Relaxed structures from a DFT study of these cases:
- tricarbonyl(trimethylenemethane)ruthenium adsorbed on a full inhibitor layer of butanethiol (bound by BuSH → C4H9* + S* + ½ H2; 2.7 per nm²) on bare W(110)
- the reaction Ru(tmm)(CO)3 → Ru(tmm)(CO)2* + CO* (Ru(tmm)(CO)3 = tricarbonyl(trimethylenemethane)ruthenium) at a full inhibitor layer of butanethiol (bound by BuSH → C4H9* + S* + ½ H2; 2.7 per nm²) on bare W(110)
- the reaction Ru(tmm)(CO)3 → C7H5O3Ru* + H* (by C-H scission; Ru(tmm)(CO)3 = tricarbonyl(trimethylenemethane)ruthenium) at a full inhibitor layer of butanethiol (bound by BuSH → C4H9* + S* + ½ H2; 2.7 per nm²) on bare W(110)
- the reaction [S]* + Ru(tmm)(CO)3 → [S]Ru(tmm)(CO)2* + CO (Ru(tmm)(CO)3 = tricarbonyl(trimethylenemethane)ruthenium) at a full inhibitor layer of butanethiol (bound by BuSH → C4H9* + S* + ½ H2; 2.7 per nm²) on bare W(110)
- tricarbonyl(trimethylenemethane)ruthenium adsorbed on a full inhibitor layer of butanethiol (bound by BuSH → C4H9* + S* + ½ H2; 2.7 per nm²), less one molecule per cell, on bare W(110)
- the reaction Ru(tmm)(CO)3 → Ru(tmm)(CO)2* + CO* (Ru(tmm)(CO)3 = tricarbonyl(trimethylenemethane)ruthenium) at a full inhibitor layer of butanethiol (bound by BuSH → C4H9* + S* + ½ H2; 2.7 per nm²), less one molecule per cell, on bare W(110)
- the reaction Ru(tmm)(CO)3 → C7H5O3Ru* + H* (by C-H scission; Ru(tmm)(CO)3 = tricarbonyl(trimethylenemethane)ruthenium) at a full inhibitor layer of butanethiol (bound by BuSH → C4H9* + S* + ½ H2; 2.7 per nm²), less one molecule per cell, on bare W(110)
- the reaction [S]* + Ru(tmm)(CO)3 → [S]Ru(tmm)(CO)2* + CO (Ru(tmm)(CO)3 = tricarbonyl(trimethylenemethane)ruthenium) at a full inhibitor layer of butanethiol (bound by BuSH → C4H9* + S* + ½ H2; 2.7 per nm²), less one molecule per cell, on bare W(110)

They can include metastable forms and reference structures, such as a clean host or a free molecule. Learned potentials proposed many of the starting structures, and made any amorphous part.

A slab (C12H27S3W84), relaxed in r2SCAN+rVV10 with the first 42 atoms held:
126
Lattice="12.9382 0 0 -5.9863 11.47 0 0 0 25" pbc="T T F"
W 3.862 0.273 6
W 11.586 0.819 6
W 6.373 1.365 6
W 1.159 1.912 6
W 8.883 2.458 6
W 3.669 3.004 6
W -1.545 3.55 6
W 6.179 4.096 6
W 0.965 4.643 6
W 8.69 5.189 6
W 3.476 5.735 6
W -1.738 6.281 6
W 5.986 6.827 6
W 0.772 7.374 6
W 8.497 7.92 6
W 3.283 8.466 6
W -1.931 9.012 6
W 5.793 9.558 6
W 0.579 10.104 6
W -4.635 10.651 6
W 3.09 11.197 6
W 0 0 8.235
W 7.724 0.546 8.235
W 2.51 1.092 8.235
W 10.235 1.639 8.235
W 5.021 2.185 8.235
W -0.193 2.731 8.235
W 7.531 3.277 8.235
W 2.317 3.823 8.235
W 10.042 4.37 8.235
W 4.828 4.916 8.235
W -0.386 5.462 8.235
W 7.338 6.008 8.235
W 2.124 6.554 8.235
W -3.09 7.101 8.235
W 4.635 7.647 8.235
W -0.579 8.193 8.235
W 7.145 8.739 8.235
W 1.931 9.285 8.235
W -3.283 9.832 8.235
W 4.441 10.378 8.235
W -0.772 10.924 8.235
W 3.873 0.243 10.453
W 11.594 0.844 10.485
W 6.376 1.371 10.47
W 1.17 1.908 10.49
W 8.878 2.461 10.48
W 3.679 3.005 10.477
W -1.539 3.541 10.455
W 6.176 4.109 10.481
W 0.959 4.618 10.472
W 8.685 5.194 10.492
W 3.468 5.735 10.472
W -1.742 6.275 10.495
W 5.967 6.828 10.453
W 0.761 7.364 10.472
W 8.49 7.924 10.47
W 3.273 8.462 10.47
W -1.94 8.997 10.485
W 5.795 9.568 10.458
W 0.585 10.1 10.472
W -4.629 10.654 10.479
W 3.098 11.209 10.473
W 7.749 0.559 12.642
W 2.55 1.103 12.645
W 5.043 2.186 12.598
W 2.299 3.841 12.643
W 10.047 4.323 12.628
W 4.671 7.686 12.625
W 7.152 8.677 12.639
W 1.929 9.292 12.616
W 4.437 10.358 12.609
W -0.77 10.938 12.608
W 6.964 11.397 12.628
W 10.251 1.594 12.701
W 7.509 3.238 12.683
W 4.792 4.913 12.732
W -0.381 5.433 12.665
W 7.333 6.045 12.656
W 2.13 6.529 12.652
W -3.089 7.111 12.706
W -0.53 8.243 12.66
W -3.295 9.837 12.73
W -0.286 2.731 12.798
C 3.842 6.403 14.345
S 1.575 2.401 14.425
S 8.41 4.728 14.393
S -1.367 6.825 14.416
C -5.033 9.996 14.372
H 4.875 4.374 14.639
H 2.748 6.56 14.636
H 10.399 1.632 14.697
C 11.466 2.068 14.702
H 4.33 7.358 14.709
H 7.292 9.115 14.729
H -2.763 9.958 14.66
H 7.259 10.878 14.672
H 12.016 1.222 15.121
C 4.372 5.259 15.208
C -3.768 10.05 15.229
H -2.02 4.063 15.372
H 3.53 4.733 15.666
H -3.665 11.05 15.66
C -1.545 3.164 15.771
H 6.214 6.211 15.752
H -3.795 7.993 15.834
H -0.522 3.458 16.035
C 5.4 5.676 16.253
C -3.693 8.975 16.308
H 6.417 3.765 16.36
H -1.533 8.934 16.447
H 9.602 2.5 16.765
H 4.918 6.388 16.933
C 10.642 2.726 17.032
C 5.943 4.486 17.03
H -4.557 9.104 16.97
H 11.203 0.622 17.136
C -2.398 9.055 17.102
H 5.145 3.971 17.571
H -2.306 10.019 17.608
C 11.272 1.53 17.739
H 10.605 3.579 17.718
H 6.691 4.806 17.756
H -0.608 1.714 17.944
H -2.354 8.27 17.858
H 10.777 1.326 18.69

A slab (C19H33O3RuS3W84), relaxed in r2SCAN+rVV10 with the first 42 atoms held:
143
Lattice="12.9382 0 0 -5.9863 11.47 0 0 0 27.5" pbc="T T F"
W 3.862 0.273 6
W 11.586 0.819 6
W 6.373 1.365 6
W 1.159 1.912 6
W 8.883 2.458 6
W 3.669 3.004 6
W -1.545 3.55 6
W 6.179 4.096 6
W 0.965 4.643 6
W 8.69 5.189 6
W 3.476 5.735 6
W -1.738 6.281 6
W 5.986 6.827 6
W 0.772 7.374 6
W 8.497 7.92 6
W 3.283 8.466 6
W -1.931 9.012 6
W 5.793 9.558 6
W 0.579 10.104 6
W -4.635 10.651 6
W 3.09 11.197 6
W 0 0 8.235
W 7.724 0.546 8.235
W 2.51 1.092 8.235
W 10.235 1.639 8.235
W 5.021 2.185 8.235
W -0.193 2.731 8.235
W 7.531 3.277 8.235
W 2.317 3.823 8.235
W 10.042 4.37 8.235
W 4.828 4.916 8.235
W -0.386 5.462 8.235
W 7.338 6.008 8.235
W 2.124 6.554 8.235
W -3.09 7.101 8.235
W 4.635 7.647 8.235
W -0.579 8.193 8.235
W 7.145 8.739 8.235
W 1.931 9.285 8.235
W -3.283 9.832 8.235
W 4.441 10.378 8.235
W -0.772 10.924 8.235
W -1.57 3.56 10.434
W 6.168 4.111 10.441
W 0.591 10.117 10.443
W 3.878 0.265 10.474
W 11.599 0.82 10.482
W 6.393 1.366 10.475
W 1.145 1.897 10.459
W 8.906 2.451 10.469
W 3.652 2.998 10.463
W 0.962 4.634 10.464
W 8.665 5.191 10.532
W 3.444 5.762 10.461
W -1.747 6.278 10.501
W 5.954 6.824 10.465
W 0.772 7.376 10.484
W 8.489 7.907 10.477
W 3.284 8.466 10.477
W -1.937 9.018 10.477
W 5.804 9.55 10.474
W -4.618 10.674 10.509
W 3.102 11.192 10.47
W 7.804 0.509 12.646
W 5.052 2.221 12.64
W -0.253 2.779 12.616
W 2.282 3.839 12.614
W 4.752 4.889 12.595
W -0.547 8.297 12.619
W 7.159 8.695 12.582
W 1.963 9.272 12.641
W 4.474 10.399 12.63
W 0.087 0.017 12.737
W 2.634 1.107 12.721
W 10.304 1.601 12.668
W 7.546 3.169 12.73
W 10.027 4.269 12.705
W -0.424 5.47 12.653
W 7.311 5.96 12.73
W 2.115 6.556 12.7
W -3.06 7.133 12.735
W -3.318 9.791 12.732
W -0.755 10.987 12.688
W 4.708 7.64 12.786
H 0.194 9.617 13.749
C 4.213 1.052 14.245
C 5.368 5.898 14.348
S 1.029 1.858 14.38
S 8.966 5.747 14.412
S -1.229 6.905 14.402
C -5.009 9.887 14.383
C 9.837 0.254 14.498
C 2.679 7.937 14.463
H 4.59 0.029 14.598
C 8.245 2.963 14.612
H 1.637 5.959 14.617
H 4.034 10.592 14.567
H 2.207 8.955 14.662
H 7.329 8.999 14.725
H -2.755 9.855 14.659
H 7.263 10.75 14.688
H 8.761 0.289 14.813
Ru 5.795 3.962 14.854
O 5.413 7.037 14.889
H 3.674 8.073 14.899
H 3.014 3.5 15.184
C 1.92 6.886 15.248
C -3.748 9.997 15.233
C 4.63 2.022 15.271
H 11.695 0.383 15.548
H 0.935 7.272 15.516
H 6.607 1.211 15.604
H 10.787 1.872 15.631
H -3.651 11.023 15.597
C 10.685 0.787 15.676
O 8.728 2.808 15.668
C 3.939 3.225 15.684
C 5.892 1.957 15.938
H -3.73 7.982 15.99
H 3.533 5.801 16.183
C -3.645 8.999 16.381
C 6.511 4.705 16.454
C 2.617 6.314 16.476
H -1.483 9.01 16.49
H 1.357 4.548 16.597
H 3.289 9.896 16.598
H 3.922 3.426 16.751
C 10.146 0.374 17.045
H 5.933 2.203 16.993
H -4.503 9.16 17.044
H 5.011 9.838 16.977
H 2.918 7.152 17.115
C -2.342 9.17 17.148
H 9.166 0.833 17.199
C 1.687 5.375 17.233
C 4.067 10.333 17.23
O 6.965 5.185 17.393
H 0.792 5.9 17.574
H -2.261 10.175 17.57
H 10.808 0.797 17.808
H -2.271 8.452 17.966
H 2.18 4.948 18.108
H 3.823 10.075 18.261

A slab (C19H33O3RuS3W84), relaxed in r2SCAN+rVV10 with the first 42 atoms held:
143
Lattice="12.9382 0 0 -5.9863 11.47 0 0 0 27.5" pbc="T T F"
W 3.862 0.273 6
W 11.586 0.819 6
W 6.373 1.365 6
W 1.159 1.912 6
W 8.883 2.458 6
W 3.669 3.004 6
W -1.545 3.55 6
W 6.179 4.096 6
W 0.965 4.643 6
W 8.69 5.189 6
W 3.476 5.735 6
W -1.738 6.281 6
W 5.986 6.827 6
W 0.772 7.374 6
W 8.497 7.92 6
W 3.283 8.466 6
W -1.931 9.012 6
W 5.793 9.558 6
W 0.579 10.104 6
W -4.635 10.651 6
W 3.09 11.197 6
W 0 0 8.235
W 7.724 0.546 8.235
W 2.51 1.092 8.235
W 10.235 1.639 8.235
W 5.021 2.185 8.235
W -0.193 2.731 8.235
W 7.531 3.277 8.235
W 2.317 3.823 8.235
W 10.042 4.37 8.235
W 4.828 4.916 8.235
W -0.386 5.462 8.235
W 7.338 6.008 8.235
W 2.124 6.554 8.235
W -3.09 7.101 8.235
W 4.635 7.647 8.235
W -0.579 8.193 8.235
W 7.145 8.739 8.235
W 1.931 9.285 8.235
W -3.283 9.832 8.235
W 4.441 10.378 8.235
W -0.772 10.924 8.235
W 3.873 0.262 10.444
W -1.526 3.53 10.441
W 5.963 6.824 10.433
W 5.807 9.558 10.437
W 11.581 0.819 10.498
W 6.369 1.377 10.497
W 1.164 1.905 10.492
W 8.868 2.453 10.483
W 3.666 3.014 10.465
W 6.171 4.106 10.476
W 0.958 4.622 10.465
W 8.68 5.191 10.477
W 3.464 5.738 10.466
W -1.738 6.276 10.503
W 0.768 7.371 10.472
W 8.507 7.913 10.464
W 3.28 8.476 10.468
W -1.931 9.014 10.514
W 0.592 10.121 10.481
W -4.623 10.644 10.477
W 3.073 11.198 10.48
W 2.509 1.097 12.633
W 5.016 2.2 12.594
W 2.283 3.837 12.637
W 10.094 4.269 12.573
W 7.283 6.046 12.62
W 2.131 6.527 12.629
W 4.684 7.666 12.595
W -0.513 8.215 12.642
W 7.141 8.667 12.599
W -5.938 11.4 12.626
W 7.74 0.661 12.73
W 10.275 1.584 12.706
W 7.561 3.324 12.732
W 4.786 4.919 12.713
W -0.368 5.426 12.675
W -3.097 7.038 12.749
W 1.947 9.324 12.712
W -3.303 9.836 12.708
W 4.495 10.324 12.709
W -0.279 2.714 12.799
W -0.808 10.961 12.787
S 8.715 5.199 14.328
C 3.836 6.421 14.315
C -5.086 9.956 14.322
S 1.609 2.407 14.43
S -1.304 6.796 14.408
C -0.833 9.844 14.45
C 5.428 0.997 14.636
H 5.083 2.091 14.606
H 4.757 4.365 14.624
H 2.735 6.554 14.595
H 7.127 9.102 14.573
H 10.48 1.59 14.735
C 11.528 2.04 14.713
C 7.634 2.1 14.677
H 6.998 3.038 14.695
H 4.303 7.382 14.684
H 7.255 10.84 14.678
H -3.026 9.366 14.842
C 4.729 10.289 14.799
Ru 2.694 10.389 14.838
C 6.815 1.015 15.137
H 12.092 1.199 15.123
C 4.381 5.302 15.199
H 4.727 0.545 15.336
H 8.542 2.252 15.254
C -3.94 9.79 15.322
H 10.747 3.91 15.471
H 6.27 6.247 15.543
O -0.842 9.552 15.59
H -3.649 10.758 15.737
C -1.466 3.15 15.769
H -0.501 3.667 15.813
H 3.552 4.845 15.75
C 2.179 8.89 15.809
O 5.328 10.323 15.835
H 8.384 7.836 15.95
C 7.353 0.089 16.083
C 5.508 5.729 16.135
O 1.848 7.955 16.404
C -4.321 8.796 16.427
H 5.99 4.832 16.538
H 0.654 10.963 16.638
H 8.157 0.499 16.704
H 4.63 7.571 16.896
H 7.688 9.158 16.881
H 10.188 2.061 17.124
H -2.344 8.162 17.056
H 12.369 0.836 17.232
C 11.129 2.628 17.168
C 5.026 6.624 17.269
C -3.244 8.604 17.483
C -0.718 1.763 17.788
H 0.232 2.303 17.809
H 10.937 3.49 17.815
H 4.239 6.141 17.852
H 5.851 6.859 17.942
H -2.963 9.557 17.937
H -3.605 7.947 18.277
H 11.968 1.488 18.814

A slab (C19H33O3RuS3W84), relaxed in r2SCAN+rVV10 with the first 42 atoms held:
143
Lattice="12.9382 0 0 -5.9863 11.47 0 0 0 27.5" pbc="T T F"
W 3.862 0.273 6
W 11.586 0.819 6
W 6.373 1.365 6
W 1.159 1.912 6
W 8.883 2.458 6
W 3.669 3.004 6
W -1.545 3.55 6
W 6.179 4.096 6
W 0.965 4.643 6
W 8.69 5.189 6
W 3.476 5.735 6
W -1.738 6.281 6
W 5.986 6.827 6
W 0.772 7.374 6
W 8.497 7.92 6
W 3.283 8.466 6
W -1.931 9.012 6
W 5.793 9.558 6
W 0.579 10.104 6
W -4.635 10.651 6
W 3.09 11.197 6
W 0 0 8.235
W 7.724 0.546 8.235
W 2.51 1.092 8.235
W 10.235 1.639 8.235
W 5.021 2.185 8.235
W -0.193 2.731 8.235
W 7.531 3.277 8.235
W 2.317 3.823 8.235
W 10.042 4.37 8.235
W 4.828 4.916 8.235
W -0.386 5.462 8.235
W 7.338 6.008 8.235
W 2.124 6.554 8.235
W -3.09 7.101 8.235
W 4.635 7.647 8.235
W -0.579 8.193 8.235
W 7.145 8.739 8.235
W 1.931 9.285 8.235
W -3.283 9.832 8.235
W 4.441 10.378 8.235
W -0.772 10.924 8.235
W -1.543 3.546 10.417
W 5.966 6.84 10.427
W 0.588 10.122 10.419
W 3.879 0.278 10.462
W 11.597 0.821 10.489
W 6.377 1.374 10.489
W 1.163 1.914 10.494
W 8.88 2.458 10.48
W 3.687 2.984 10.483
W 6.182 4.099 10.494
W 0.966 4.635 10.478
W 8.685 5.196 10.475
W 3.456 5.731 10.483
W -1.74 6.282 10.501
W 0.768 7.368 10.478
W 8.486 7.913 10.453
W 3.275 8.463 10.457
W -1.942 9.007 10.492
W 5.792 9.564 10.476
W -4.633 10.656 10.506
W 3.096 11.204 10.471
W 7.74 0.524 12.64
W -0.212 2.74 12.636
W 10.079 4.293 12.587
W 4.854 4.942 12.649
W 7.303 6.113 12.599
W -0.544 8.236 12.619
W 1.924 9.221 12.602
W -3.298 9.778 12.608
W 4.422 10.448 12.625
W 2.607 1.026 12.725
W 10.229 1.65 12.708
W 5.024 2.275 12.739
W 7.504 3.327 12.707
W -0.409 5.449 12.677
W 2.155 6.581 12.715
W -3.103 7.079 12.749
W 4.604 7.683 12.657
W 7.093 8.761 12.657
W -0.711 10.933 12.692
W 2.298 3.887 12.77
W -5.952 11.412 12.765
C 3.878 0.27 14.229
S 8.686 5.171 14.335
C 9.394 0.392 14.401
S 0.788 1.585 14.435
C 1.412 4.655 14.415
S -1.313 6.933 14.433
C 2.855 7.917 14.402
H 2.504 9.037 14.439
C 5.695 3.608 14.489
H 5.505 4.744 14.537
H 3.998 8.088 14.55
H 8.294 0.256 14.654
H 10.58 2.273 14.66
H 6.822 8.773 14.713
C 7.288 9.81 14.653
O -1.31 10.853 14.716
H 3.867 10.884 14.724
H 6.779 3.576 14.775
H -3.49 9.405 14.78
Ru 3.202 1.965 15.177
H 6.535 10.366 15.218
C 9.952 1.518 15.262
C -4.337 9.782 15.413
O 0.98 4.862 15.497
H 9.128 2.146 15.612
H 5.871 1.148 15.715
C 4.956 3.105 15.682
H 3.585 4.761 15.749
H -4.045 10.789 15.711
H 1.396 7.15 15.806
C 2.434 7.486 15.823
H 1.286 10.042 15.823
H 11.673 0.493 16.025
H 3.043 6.628 16.109
C 5.155 1.803 16.198
C 3.859 3.828 16.221
H 8.376 7.838 16.296
C 10.851 1.098 16.416
H -0.948 2.942 16.518
C -4.343 8.859 16.628
H -2.196 8.61 16.723
H 3.545 9.116 16.71
C 2.479 1.462 16.82
C 1.432 9.611 16.818
C 2.582 8.608 16.858
H 10.268 0.451 17.082
H 0.491 9.124 17.083
C 11.404 2.295 17.176
H 4.991 1.618 17.253
H 3.632 3.745 17.276
H 7.771 9.162 17.285
C -3.019 8.899 17.38
H 1.595 10.434 17.518
H 10.597 2.897 17.599
H -2.812 9.907 17.749
O 2.001 1.129 17.815
H 2.628 8.159 17.855
H -0.884 1.977 17.991
H -3.026 8.22 18.234

A slab (C19H33O3RuS3W84), relaxed in r2SCAN+rVV10 with the first 42 atoms held:
143
Lattice="12.9382 0 0 -5.9863 11.47 0 0 0 27.5" pbc="T T F"
W 3.862 0.273 6
W 11.586 0.819 6
W 6.373 1.365 6
W 1.159 1.912 6
W 8.883 2.458 6
W 3.669 3.004 6
W -1.545 3.55 6
W 6.179 4.096 6
W 0.965 4.643 6
W 8.69 5.189 6
W 3.476 5.735 6
W -1.738 6.281 6
W 5.986 6.827 6
W 0.772 7.374 6
W 8.497 7.92 6
W 3.283 8.466 6
W -1.931 9.012 6
W 5.793 9.558 6
W 0.579 10.104 6
W -4.635 10.651 6
W 3.09 11.197 6
W 0 0 8.235
W 7.724 0.546 8.235
W 2.51 1.092 8.235
W 10.235 1.639 8.235
W 5.021 2.185 8.235
W -0.193 2.731 8.235
W 7.531 3.277 8.235
W 2.317 3.823 8.235
W 10.042 4.37 8.235
W 4.828 4.916 8.235
W -0.386 5.462 8.235
W 7.338 6.008 8.235
W 2.124 6.554 8.235
W -3.09 7.101 8.235
W 4.635 7.647 8.235
W -0.579 8.193 8.235
W 7.145 8.739 8.235
W 1.931 9.285 8.235
W -3.283 9.832 8.235
W 4.441 10.378 8.235
W -0.772 10.924 8.235
W 3.875 0.258 10.439
W -1.528 3.543 10.437
W 5.968 6.827 10.433
W 3.308 8.474 10.431
W 5.806 9.57 10.446
W 11.576 0.82 10.507
W 6.381 1.379 10.503
W 1.168 1.91 10.475
W 8.86 2.447 10.508
W 3.665 3.022 10.453
W 6.167 4.103 10.5
W 0.959 4.62 10.46
W 8.682 5.194 10.476
W 3.469 5.73 10.478
W -1.738 6.286 10.51
W 0.77 7.36 10.47
W 8.498 7.919 10.472
W -1.939 8.991 10.508
W 0.575 10.117 10.479
W -4.63 10.653 10.475
W 3.076 11.199 10.489
W 2.534 1.076 12.602
W 10.097 4.294 12.581
W 7.287 6.064 12.61
W 2.135 6.488 12.628
W 4.665 7.694 12.589
W 7.13 8.689 12.618
W 1.952 9.255 12.583
W -5.947 11.412 12.626
W 10.28 1.619 12.684
W 5.028 2.172 12.66
W 7.586 3.346 12.75
W 2.278 3.812 12.662
W 4.821 4.912 12.745
W -0.348 5.446 12.669
W -0.579 8.206 12.737
W -3.321 9.821 12.692
W -0.798 10.919 12.652
W 7.695 0.663 12.84
W -0.26 2.732 12.784
W -3.104 7.058 12.758
W 4.414 10.357 12.778
H 3.958 3.527 13.67
C 0.768 9.64 14.183
C 5.675 0.978 14.31
S 8.69 5.22 14.337
C 3.856 6.478 14.334
S 1.574 2.306 14.415
C -5.056 9.988 14.376
S -1.331 6.722 14.451
O -0.508 9.614 14.464
H 4.242 7.517 14.605
H 10.462 1.838 14.697
C 7.777 2.097 14.718
C 11.539 2.197 14.695
H 7.147 3.037 14.736
H 2.776 6.523 14.664
H 7.233 9.134 14.73
H -2.813 9.838 14.673
C 4.488 10.8 14.702
H -5.661 10.886 14.691
H 4.969 0.298 14.813
H 5.274 4.779 14.754
C 6.897 1.016 15.084
H 12.04 1.329 15.125
Ru 2.411 10.179 15.108
C -3.79 9.998 15.239
H 8.665 2.232 15.329
C 4.567 5.508 15.28
H -2.115 4.088 15.472
H 6.209 6.8 15.749
H -3.653 10.995 15.668
C -1.404 3.308 15.754
H -0.425 3.8 15.779
H 3.839 4.855 15.766
H -3.885 7.945 15.855
O 4.432 11.067 15.874
C 7.182 0.092 16.176
C 5.475 6.197 16.296
C 2.343 8.816 16.339
C -3.787 8.928 16.329
H 6.79 4.501 16.618
H -1.638 8.835 16.589
H 0.311 11.104 16.612
H 7.851 0.491 16.94
H 4.863 6.887 16.885
H -4.682 9.078 16.945
O 2.262 7.857 16.99
H 10.254 2.238 17.128
H -0.51 0.992 17.193
C 11.2 2.792 17.157
C 6.178 5.196 17.2
C -2.535 8.984 17.192
H -2.45 9.951 17.694
C -0.65 1.913 17.763
H 0.305 2.443 17.787
H -1.905 3.658 17.807
H 5.458 4.609 17.773
H 6.839 5.702 17.905
H -2.554 8.209 17.96
H 12.036 1.623 18.785

A slab (C19H33O3RuS3W84), relaxed in r2SCAN+rVV10 with the first 42 atoms held:
143
Lattice="12.9382 0 0 -5.9863 11.47 0 0 0 27.5" pbc="T T F"
W 3.862 0.273 6
W 11.586 0.819 6
W 6.373 1.365 6
W 1.159 1.912 6
W 8.883 2.458 6
W 3.669 3.004 6
W -1.545 3.55 6
W 6.179 4.096 6
W 0.965 4.643 6
W 8.69 5.189 6
W 3.476 5.735 6
W -1.738 6.281 6
W 5.986 6.827 6
W 0.772 7.374 6
W 8.497 7.92 6
W 3.283 8.466 6
W -1.931 9.012 6
W 5.793 9.558 6
W 0.579 10.104 6
W -4.635 10.651 6
W 3.09 11.197 6
W 0 0 8.235
W 7.724 0.546 8.235
W 2.51 1.092 8.235
W 10.235 1.639 8.235
W 5.021 2.185 8.235
W -0.193 2.731 8.235
W 7.531 3.277 8.235
W 2.317 3.823 8.235
W 10.042 4.37 8.235
W 4.828 4.916 8.235
W -0.386 5.462 8.235
W 7.338 6.008 8.235
W 2.124 6.554 8.235
W -3.09 7.101 8.235
W 4.635 7.647 8.235
W -0.579 8.193 8.235
W 7.145 8.739 8.235
W 1.931 9.285 8.235
W -3.283 9.832 8.235
W 4.441 10.378 8.235
W -0.772 10.924 8.235
W 3.874 0.258 10.441
W -1.527 3.542 10.437
W 5.968 6.827 10.431
W 3.307 8.474 10.431
W 5.806 9.571 10.446
W 11.576 0.821 10.507
W 6.381 1.379 10.503
W 1.168 1.91 10.475
W 8.86 2.447 10.507
W 3.665 3.022 10.453
W 6.166 4.103 10.499
W 0.959 4.619 10.46
W 8.683 5.194 10.475
W 3.469 5.729 10.477
W -1.738 6.286 10.51
W 0.77 7.36 10.47
W 8.499 7.919 10.471
W -1.938 8.991 10.507
W 0.574 10.118 10.479
W -4.63 10.653 10.475
W 3.076 11.2 10.489
W 2.532 1.075 12.604
W 10.098 4.293 12.581
W 7.287 6.065 12.607
W 2.135 6.487 12.629
W 4.663 7.693 12.587
W 7.13 8.689 12.617
W 1.952 9.253 12.583
W -5.948 11.414 12.626
W 10.282 1.618 12.684
W 5.027 2.173 12.659
W 7.586 3.347 12.747
W 2.281 3.811 12.664
W 4.822 4.911 12.743
W -0.347 5.446 12.667
W -0.578 8.207 12.737
W -3.321 9.82 12.692
W -0.8 10.918 12.653
W 7.695 0.664 12.84
W -0.257 2.729 12.788
W -3.103 7.059 12.756
W 4.414 10.356 12.778
H 3.962 3.53 13.675
C 0.771 9.64 14.185
C 5.683 0.977 14.302
S 8.688 5.226 14.335
C 3.858 6.479 14.333
S 1.576 2.314 14.419
C -5.055 9.986 14.373
S -1.328 6.722 14.451
O -0.504 9.612 14.469
H 4.241 7.521 14.601
H 10.462 1.826 14.7
C 7.778 2.104 14.713
C 11.532 2.204 14.701
H 7.141 3.04 14.732
H 2.778 6.523 14.666
H 7.228 9.134 14.724
H -2.814 9.819 14.676
C 4.498 10.788 14.707
H -5.656 10.887 14.688
H 4.977 0.293 14.802
H 5.29 4.794 14.755
C 6.904 1.018 15.078
Ru 2.417 10.18 15.108
H 12.04 1.355 15.165
C -3.791 9.981 15.241
H 8.665 2.244 15.322
C 4.576 5.515 15.281
H -2.095 4.143 15.39
C -1.433 3.341 15.727
H -3.649 10.973 15.678
H -0.44 3.798 15.797
H 3.852 4.856 15.766
H 6.198 6.833 15.753
H -3.904 7.923 15.835
O 4.449 11.055 15.877
C 7.191 0.096 16.171
C 5.474 6.215 16.298
C 2.343 8.816 16.338
C -3.802 8.901 16.32
H 6.84 4.561 16.619
H -1.657 8.782 16.601
H 0.32 11.108 16.609
H 7.858 0.498 16.935
H 4.85 6.893 16.889
H -4.702 9.05 16.929
H 10.1 2.368 17.045
O 2.256 7.858 16.989
C 11.064 2.886 17.116
C 6.196 5.226 17.2
C -2.559 8.936 17.195
H 11.772 2.143 17.498
H 10.219 4.788 17.715
H -2.468 9.898 17.706
H 5.486 4.608 17.755
H 6.827 5.744 17.924
H -2.596 8.155 17.956
C -1.986 4.062 18.078
H -1.03 4.582 18.171
H 10.645 3.741 19.074
